Relaxed surfaces of ZnInIO6 (P321)

Miller indices refer to the conventional cell with roughly a = 8.6 Å, c = 4.8 Å. A slab's termination, or an adsorbate's site, needn't be the most stable one. Unless it was free, the lattice is the bulk crystal's, which may come from another functional.

A (10-10) slab (6 I, 6 In, 36 O and 6 Zn atoms), relaxed in r2SCAN+rVV10:
54
Lattice="4.7235 0 0 0 8.7527 0 0 0 28.9506" pbc="T T F"
O 1.945 4.418 6.711
O 1.166 7.767 6.861
Zn 1.976 6.068 7.346
O 0.94 1.542 7.447
I 1.796 0.121 8.171
In 2.208 3.173 8.205
O 2.917 7.379 8.623
O 3.17 1.245 8.687
O 3.675 4.394 9.11
O 1.075 5.587 9.72
O 0.895 8.59 9.749
O 1.084 2.917 10.016
I 0.008 4.342 10.594
In 2.333 6.932 10.657
Zn 4.695 1.199 10.894
O 3.734 2.904 11.351
O 3.701 5.623 11.528
O 3.403 8.571 11.61
O 1.02 4.511 12.198
O 1.325 1.275 12.403
O 1.316 7.346 12.51
In 2.353 3.075 12.9
I 2.405 8.715 13.224
Zn 0.009 5.939 13.456
O 3.486 1.382 13.82
O 3.476 7.457 14.115
O 3.384 4.439 14.175
O 1.34 0.063 14.776
O 1.248 3.08 14.835
O 1.237 5.758 15.13
Zn 4.714 1.562 15.495
I 2.318 4.339 15.727
In 2.37 7.451 16.051
O 3.407 2.97 16.441
O 3.399 5.651 16.547
O 3.704 0.134 16.752
O 1.32 4.195 17.341
O 1.022 1.247 17.423
O 0.989 7.28 17.6
Zn 0.028 5.575 18.057
In 2.39 2.555 18.294
I 4.716 8.718 18.356
O 3.64 7.294 18.934
O 3.649 1.21 19.23
O 3.829 4.214 19.201
O 1.048 0.017 19.84
O 1.806 3.003 20.328
O 1.554 5.621 20.264
In 2.515 7.549 20.745
I 2.928 4.498 20.779
O 3.784 5.919 21.504
Zn 2.747 1.691 21.604
O 3.558 3.39 22.089
O 2.779 0.042 22.24

A (10-11) slab (9 I, 9 In, 54 O and 9 Zn atoms), relaxed in r2SCAN+rVV10 with the first 33 atoms held:
81
Lattice="8.7527 0 0 4.3763 8.9313 0 0 0 26.2709" pbc="T T F"
O 8.608 4.235 10.901
O 5.761 8.338 11.083
In 6.159 6.245 11.22
O 11.849 8.184 11.179
O 3.097 4.306 11.261
O 5.761 4.153 11.357
O 8.608 8.256 11.539
Zn 2.75 0.954 11.735
O 1.238 2.148 12.449
In 10.05 4.339 12.408
O 4.272 2.272 12.529
O 7.332 1.879 12.617
I 4.376 4.139 12.617
O 4.56 5.998 12.698
O 10.157 6.405 12.693
O 7.493 6.192 12.825
I 8.753 7.494 13.224
Zn 12.005 7.494 13.224
O 7.493 8.797 13.624
O 0.183 0.059 13.75
I 8.753 1.919 13.832
O 2.955 4.179 13.832
O 10.157 8.584 13.756
O 8.648 3.786 13.92
In 5.673 1.719 14.041
O 5.614 3.909 14
Zn 7.126 5.104 14.714
O 8.608 6.733 14.91
O 1.384 1.904 15.092
O 7.473 1.751 15.188
In 6.159 8.743 15.229
O 11.849 6.805 15.27
O 5.761 6.651 15.365
O 4.411 5.63 7.004
O 2.989 1.794 7.268
O 5.645 2.117 7.265
In 5.765 4.26 7.464
O 7.871 5.731 7.493
Zn 7.237 7.55 8.132
O 9.699 3.819 8.182
O 8.778 8.757 8.333
O 5.603 8.584 8.352
In 1.332 1.833 8.502
Zn 3.244 5.506 8.526
I 4.351 1.76 8.551
O 11.73 8.119 8.602
O 4.246 3.592 8.886
O 7.138 3.791 8.993
I 8.588 4.972 9.102
O 10.173 6.016 9.302
O 4.652 6.457 9.712
O 8.579 1.284 9.839
O 7.697 6.477 9.837
I 4.354 8.317 9.798
O 5.615 1.405 9.93
O 2.943 1.535 9.858
In 10.033 8.12 9.955
Zn 7.033 2.613 10.714
O 4.404 1.908 15.729
Zn 2.852 3.313 15.739
O 7.252 4.298 16.527
O 10.079 4.511 16.53
In 10.061 6.896 16.458
O 4.277 4.742 16.583
I 4.356 6.639 16.657
O 7.629 8.608 16.67
O 4.636 8.518 16.806
O 5.848 0.036 16.918
Zn 7.588 0.999 17.041
I 4.297 1.079 17.474
O 3.015 2.338 17.741
O 8.837 2.379 17.741
I 8.662 4.196 17.713
O 11.732 6.702 17.854
In 5.633 4.16 18.037
O 8.744 6.132 17.955
O 5.659 6.361 18.102
O 5.684 2.131 18.236
Zn 7.292 7.462 18.289
O 4.003 0.049 18.992
O 7.472 4.221 19.15

A (10-10) slab (9 I, 9 In, 54 O and 9 Zn atoms), relaxed in r2SCAN+rVV10 with the first 35 atoms held:
81
Lattice="4.7235 0 0 0 8.7527 0 0 0 36.5307" pbc="T T F"
Zn 0 6.003 13.502
O 3.486 1.421 13.821
O 3.486 7.515 14.138
O 3.352 4.481 14.201
O 1.371 0.104 14.75
O 1.238 3.139 14.812
O 1.238 5.797 15.13
Zn 0 1.626 15.449
I 2.29 4.376 15.739
In 2.362 7.456 16.019
O 3.352 2.992 16.417
O 3.352 5.656 16.598
O 3.696 0.145 16.728
O 1.238 4.193 17.274
O 1.028 1.259 17.371
O 1.028 7.349 17.622
I 0 0 18.265
In 2.362 2.594 18.265
Zn 0 5.5 18.265
O 3.696 7.349 18.909
O 3.696 1.259 19.159
O 3.486 4.193 19.257
O 1.028 0.145 19.803
O 1.371 5.656 19.933
O 1.371 2.992 20.113
In 2.362 7.456 20.512
I 2.433 4.376 20.792
Zn 0 1.626 21.082
O 3.486 5.797 21.401
O 3.486 3.139 21.718
O 3.352 0.104 21.781
O 1.371 4.481 22.33
O 1.238 7.515 22.392
O 1.238 1.421 22.71
Zn 0 6.003 23.029
O 1.97 4.47 6.713
O 1.212 7.824 6.851
Zn 2.02 6.123 7.336
O 0.964 1.592 7.449
I 1.826 0.174 8.174
In 2.213 3.229 8.216
O 2.945 7.431 8.627
O 3.19 1.303 8.703
O 3.66 4.457 9.137
O 1.067 5.637 9.725
O 0.915 8.637 9.743
O 1.076 2.969 10.015
I 0.008 4.396 10.612
In 2.345 6.966 10.653
Zn 4.703 1.251 10.877
O 3.74 2.951 11.364
O 3.703 5.672 11.553
O 3.43 8.606 11.606
O 1.025 4.564 12.205
O 1.342 1.315 12.385
O 1.338 7.384 12.508
In 2.352 3.123 12.904
I 2.421 0.005 13.207
I 2.302 0.005 23.323
In 2.372 3.123 23.627
O 3.386 7.384 24.023
O 3.381 1.315 24.146
O 3.699 4.564 24.326
O 1.293 8.606 24.924
O 1.02 5.672 24.977
O 0.983 2.951 25.167
Zn 0.02 1.251 25.653
I 4.716 4.396 25.919
In 2.379 6.966 25.878
O 3.648 2.969 26.515
O 3.656 5.637 26.806
O 3.808 8.637 26.787
O 1.063 4.457 27.393
O 1.533 1.303 27.828
O 1.779 7.431 27.904
In 2.511 3.229 28.315
I 2.898 0.174 28.357
O 3.759 1.592 29.082
Zn 2.703 6.123 29.195
O 3.512 7.824 29.68
O 2.754 4.47 29.817
